Relaxed structures: I41md NbAs(001) on Cmcm Gd3NbO7(010)

5 cells of NbAs(001) on 1 of Gd3NbO7(010), with [120] along [100]; the film is strained by −2.7% and −3.8% in the plane and +3.7% along its normal. The learned potential PET-MAD placed the film on the substrate, for up to three pairs of terminations. DFT then relaxed up to 6 Å on each side of the interface, with the rest of the substrate held and the rest of the film rigid, and the same atoms of each slab alone.

The interface (20 As, 24 Gd, 28 Nb and 56 O atoms), relaxed in r2SCAN+rVV10:
128
Lattice="7.4295 0 0 0 7.5122 0 0 0 48" pbc="T T F"
O 7.335 5.635 6.877
Gd 1.547 5.61 8.137
Gd 5.756 5.65 8.206
O 3.644 5.625 8.906
O 1.539 0.115 9.136
O 5.791 0.143 9.236
O 1.534 3.604 9.156
O 5.805 3.636 9.193
O 7.403 5.635 9.784
Nb 7.361 0.064 10.331
Nb 7.415 3.691 10.32
Gd 3.456 7.41 10.409
Gd 3.731 3.886 10.453
O 7.427 1.883 11.095
O 3.72 1.876 11.505
O 1.428 4.003 11.726
O 5.974 3.968 11.747
O 1.549 7.329 11.695
O 3.734 5.658 11.762
O 6.204 7.237 11.842
Gd 1.722 1.889 12.8
Gd 5.713 1.872 12.799
Gd 5.481 5.612 13.182
Gd 1.943 5.657 13.154
O 0 1.878 14.174
O 0 5.634 14.241
O 2.255 0.239 14.303
O 5.174 0.239 14.303
O 2.255 3.517 14.303
O 5.174 3.517 14.303
O 3.715 5.634 14.91
Gd 0 0 15.607
Nb 3.715 0 15.607
Gd 0 3.756 15.607
Nb 3.715 3.756 15.607
O 3.715 1.878 16.305
O 2.255 3.995 16.912
O 5.174 3.995 16.912
O 2.255 7.274 16.912
O 5.174 7.274 16.912
O 0 1.878 16.973
O 0 5.634 17.041
Gd 1.99 1.878 18.052
Gd 5.439 1.878 18.052
Gd 1.725 5.634 18.434
Gd 5.705 5.634 18.434
O 3.715 1.878 19.445
O 3.715 5.634 19.513
O 1.46 0.239 19.574
O 5.97 0.239 19.574
O 1.46 3.517 19.574
O 5.97 3.517 19.574
O 0 5.634 20.181
Nb 0 0 20.879
Gd 3.715 0 20.879
Nb 0 3.756 20.879
Gd 3.715 3.756 20.879
O 0 1.878 21.576
O 3.715 1.878 22.244
O 1.46 3.995 22.183
O 5.97 3.995 22.183
O 1.46 7.274 22.183
O 5.97 7.274 22.183
O 3.715 5.634 22.312
Gd 1.765 1.861 23.311
Gd 5.663 1.897 23.317
Gd 2.009 5.623 23.728
Gd 5.421 5.645 23.73
O 0.002 1.887 24.695
O 2.212 0.21 24.824
O 5.092 0.259 24.824
O 2.363 3.494 24.802
O 5.216 3.549 24.827
O 0 5.632 24.94
O 3.714 5.636 25.502
Gd 0.192 0.11 26.02
Gd 7.232 3.654 26.036
Nb 3.654 3.796 26.26
Nb 3.772 7.469 26.271
O 3.712 1.879 26.866
O 7.423 1.875 27.442
O 2.176 3.903 27.442
O 5.3 3.892 27.393
O 2.124 7.377 27.391
O 5.226 7.357 27.474
Gd 1.935 1.837 28.45
Gd 5.483 1.921 28.453
O 3.709 1.887 29.906
Nb 4.429 0.529 31.362
Nb 7.428 1.886 31.448
Nb 2.991 3.243 31.362
Nb 6.06 4.868 31.392
Nb 1.365 6.419 31.393
As 3.712 5.641 32.193
As 2.177 1.085 32.441
As 5.247 2.688 32.438
As 0.809 4.136 32.388
As 6.613 7.149 32.387
Nb 4.442 4.168 34.332
Nb 7.427 5.643 34.346
Nb 2.983 7.117 34.333
Nb 5.941 1.132 34.377
Nb 1.483 2.642 34.379
As 0.748 0.372 35.417
As 3.712 1.887 35.413
As 6.675 3.402 35.416
As 2.225 4.896 35.414
As 5.199 6.39 35.414
Nb 2.226 1.135 37.407
Nb 5.198 2.638 37.407
Nb 0.74 4.14 37.407
Nb 3.712 5.643 37.407
Nb 6.684 7.145 37.407
As 4.455 0.383 38.443
As 7.427 1.885 38.443
As 2.969 3.387 38.443
As 5.941 4.89 38.443
As 1.483 6.392 38.443
Nb 0.738 0.381 40.438
Nb 3.71 1.884 40.438
Nb 6.682 3.386 40.438
Nb 2.224 4.888 40.438
Nb 5.196 6.391 40.438
As 5.936 1.131 41.456
As 1.479 2.634 41.456
As 4.451 4.136 41.456
As 7.422 5.639 41.456
As 2.965 7.141 41.456

The strained slab of I41md NbAs(001) alone (20 As and 20 Nb atoms), relaxed in r2SCAN+rVV10:
40
Lattice="7.4295 0 0 0 7.5122 0 0 0 23.04" pbc="T T F"
Nb 4.506 0.385 6.457
Nb 0.05 1.887 6.457
Nb 3.019 3.39 6.457
Nb 5.992 4.895 6.457
Nb 1.533 6.396 6.457
As 2.278 1.137 7.408
As 5.25 2.64 7.406
As 0.791 4.142 7.407
As 3.762 5.644 7.407
As 6.735 7.147 7.409
Nb 5.992 1.137 9.389
Nb 1.534 2.64 9.389
Nb 4.506 4.142 9.389
Nb 0.049 5.644 9.39
Nb 3.02 7.147 9.39
As 0.791 0.386 10.449
As 3.763 1.888 10.449
As 6.735 3.391 10.449
As 2.277 4.893 10.449
As 5.249 6.396 10.449
Nb 2.277 1.137 12.437
Nb 5.249 2.64 12.437
Nb 0.791 4.142 12.437
Nb 3.763 5.645 12.437
Nb 6.735 7.147 12.437
As 4.506 0.385 13.473
As 0.048 1.887 13.473
As 3.02 3.389 13.473
As 5.992 4.892 13.473
As 1.534 6.394 13.473
Nb 0.789 0.383 15.469
Nb 3.761 1.886 15.469
Nb 6.733 3.388 15.469
Nb 2.275 4.891 15.469
Nb 5.247 6.393 15.469
As 5.987 1.133 16.486
As 1.53 2.636 16.486
As 4.501 4.138 16.486
As 0.044 5.641 16.486
As 3.016 7.143 16.486
